Relaxed surfaces of TiTaRu2 (Fm-3m)

Miller indices refer to the conventional cell with roughly a = 6.2 Å. A slab's termination, or an adsorbate's site, needn't be the most stable one. Unless it was free, the lattice is the bulk crystal's, which may come from another functional.

A (110) slab (14 Ru, 7 Ta and 7 Ti atoms), relaxed in PBEsol:
28
Lattice="4.3772 0 0 0 6.1903 0 0 0 28.0316" pbc="T T F"
Ti 0 0 7.335
Ta 0 3.095 7.409
Ru 2.189 1.57 7.613
Ru 2.189 4.62 7.613
Ta 2.189 0 9.597
Ru 0 1.55 9.646
Ti 2.189 3.095 9.571
Ru 0 4.64 9.646
Ti 0 0 11.829
Ru 2.189 1.549 11.835
Ta 0 3.095 11.824
Ru 2.189 4.641 11.835
Ta 2.189 0 14.016
Ru 0 1.547 14.016
Ti 2.189 3.095 14.016
Ru 0 4.644 14.016
Ti 0 0 16.203
Ru 2.189 1.549 16.196
Ta 0 3.095 16.208
Ru 2.189 4.641 16.196
Ta 2.189 0 18.435
Ru 0 1.55 18.386
Ru 0 4.64 18.386
Ti 2.189 3.095 18.46
Ru 2.189 1.57 20.419
Ru 2.189 4.62 20.419
Ta 0 3.095 20.623
Ti 0 0 20.697

A (111) slab (16 Ru, 8 Ta and 8 Ti atoms), relaxed in PBEsol:
32
Lattice="4.3772 0 0 0 7.5815 0 0 0 29.1958" pbc="T T F"
Ti 0 7.525 7.636
Ru 2.189 6.409 8.543
Ru 0 2.386 8.584
Ta 0 4.995 9.133
Ta 2.189 1.298 9.2
Ru 2.189 3.85 10.179
Ru 0 7.535 10.198
Ti 0 2.525 10.969
Ti 2.189 6.311 10.975
Ru 2.189 1.252 11.93
Ru 0 5.065 11.916
Ta 0 0 12.835
Ta 2.189 3.791 12.794
Ru 0 2.529 13.705
Ru 2.189 6.317 13.711
Ti 2.189 1.28 14.609
Ti 0 5.038 14.587
Ru 0 0.001 15.485
Ru 2.189 3.789 15.491
Ta 0 2.527 16.402
Ta 2.189 6.318 16.36
Ru 2.189 1.253 17.28
Ru 0 5.066 17.266
Ti 0 0.007 18.221
Ti 2.189 3.793 18.226
Ru 0 2.468 19.017
Ru 2.189 6.365 18.998
Ta 0 5.02 19.996
Ta 2.189 1.323 20.063
Ru 2.189 3.932 20.611
Ru 0 7.491 20.653
Ti 2.189 6.374 21.56

A (331) slab (32 Ru, 16 Ta and 16 Ti atoms), relaxed in PBEsol:
64
Lattice="8.7544 0 0 2.1886 9.5399 0 0 0 26.2612" pbc="T T F"
Ti 2.188 9.441 7.617
Ru 8.922 7.947 8.056
Ru 4.21 7.953 8.058
Ta 2.191 6.388 8.181
Ta 6.569 6.446 8.23
Ti 6.561 3.472 8.75
Ru 4.402 4.997 8.675
Ru 8.729 4.975 8.661
Ti 2.193 3.45 8.778
Ru 8.755 1.908 9.299
Ru 4.379 2.017 9.38
Ta 2.249 0.52 9.472
Ta 6.506 0.526 9.465
Ru 6.567 8.489 9.937
Ru 2.19 8.522 9.995
Ti 4.363 7.019 10.26
Ti 8.771 7.022 10.253
Ru 6.568 5.511 10.646
Ru 2.189 5.503 10.664
Ta 4.383 3.998 10.989
Ta 8.752 4.002 10.97
Ru 2.167 2.521 11.361
Ru 6.59 2.522 11.357
Ti 4.37 1.012 11.659
Ti 8.761 1.003 11.668
Ru 8.766 9.056 12.038
Ru 4.367 9.054 12.056
Ta 2.186 7.532 12.45
Ta 6.569 7.55 12.405
Ru 4.38 6.035 12.784
Ru 8.752 6.025 12.771
Ti 2.181 4.508 13.131
Ti 6.573 4.53 13.13
Ru 4.374 3.003 13.477
Ru 8.756 3.012 13.49
Ta 6.568 1.506 13.812
Ta 2.186 1.488 13.856
Ru 6.576 9.523 14.205
Ru 10.932 9.522 14.223
Ti 4.385 8.026 14.603
Ti 8.748 8.035 14.593
Ru 2.165 6.516 14.904
Ru 6.588 6.517 14.9
Ta 4.372 5.039 15.272
Ta 8.757 5.036 15.291
Ru 2.187 3.526 15.615
Ru 6.565 3.535 15.597
Ti 4.391 2.019 16.001
Ti 8.738 2.016 16.008
Ru 2.187 0.549 16.325
Ru 6.565 0.515 16.266
Ta 2.248 8.511 16.796
Ta 6.505 8.518 16.789
Ru 4.375 7.021 16.882
Ru 8.754 7.13 16.962
Ti 2.193 5.566 17.512
Ti 6.561 5.588 17.483
Ru 4.353 4.041 17.587
Ru 8.779 4.063 17.6
Ta 2.185 2.592 18.031
Ta 6.563 2.65 18.08
Ru 4.545 1.084 18.203
Ru 8.587 1.091 18.205
Ti 8.755 9.137 18.645

A (211) slab (18 Ru, 9 Ta and 9 Ti atoms), relaxed in PBEsol:
36
Lattice="4.3772 0 0 0 10.7219 0 0 0 25.0087" pbc="T T F"
Ta 0 5.405 7.548
Ti 0 0.091 7.562
Ru 0 2.735 7.696
Ru 0 7.983 7.665
Ta 2.189 1.854 8.625
Ti 2.189 7.225 8.553
Ru 2.189 4.617 8.73
Ru 2.189 9.97 8.757
Ti 0 3.558 9.929
Ta 0 8.933 9.944
Ru 0 0.878 10.009
Ru 0 6.252 9.985
Ti 2.189 0.001 11.218
Ru 2.189 2.672 11.227
Ta 2.189 5.363 11.23
Ru 2.189 8.029 11.227
Ta 0 1.787 12.504
Ru 0 4.471 12.5
Ti 0 7.148 12.504
Ru 0 9.825 12.508
Ru 2.189 0.902 13.781
Ti 2.189 3.573 13.791
Ru 2.189 6.267 13.782
Ta 2.189 8.933 13.779
Ru 0 2.696 15
Ru 0 8.044 15.024
Ti 0 0.016 15.079
Ta 0 5.362 15.064
Ru 2.189 4.326 16.252
Ru 2.189 9.679 16.279
Ta 2.189 1.72 16.384
Ti 2.189 7.071 16.456
Ru 0 0.839 17.312
Ru 0 6.313 17.344
Ti 0 3.483 17.447
Ta 0 8.891 17.461

A (221) slab (20 Ru, 10 Ta and 10 Ti atoms), relaxed in PBEsol:
40
Lattice="4.3772 0 0 0 13.1316 0 0 0 25.2171" pbc="T T F"
Ru 2.189 4.17 7.772
Ta 0 2.788 8.078
Ti 2.189 9.38 8.126
Ru 2.189 1.361 8.649
Ru 0 8.02 8.682
Ta 2.189 6.51 8.919
Ti 0 13.044 8.895
Ru 0 5.11 9.545
Ru 2.189 11.615 9.579
Ta 0 10.24 9.939
Ti 2.189 3.614 9.998
Ru 0 2.158 10.573
Ru 2.189 8.749 10.567
Ti 0 7.32 11.005
Ta 2.189 0.715 11.058
Ru 2.189 5.84 11.558
Ru 0 12.418 11.564
Ti 2.189 10.946 12.043
Ta 0 4.392 12.068
Ru 2.189 2.908 12.635
Ru 0 9.494 12.582
Ta 2.189 8.01 13.149
Ti 0 1.456 13.174
Ru 0 6.562 13.659
Ru 2.189 13.116 13.653
Ti 2.189 5.082 14.212
Ta 0 11.687 14.159
Ru 2.189 10.244 14.644
Ru 0 3.653 14.651
Ti 0 8.788 15.219
Ta 2.189 2.162 15.278
Ru 0 0.787 15.638
Ru 2.189 7.292 15.672
Ta 0 5.892 16.298
Ti 2.189 12.49 16.322
Ru 2.189 4.383 16.535
Ru 0 11.041 16.569
Ti 0 3.022 17.091
Ta 2.189 9.614 17.139
Ru 0 8.232 17.445
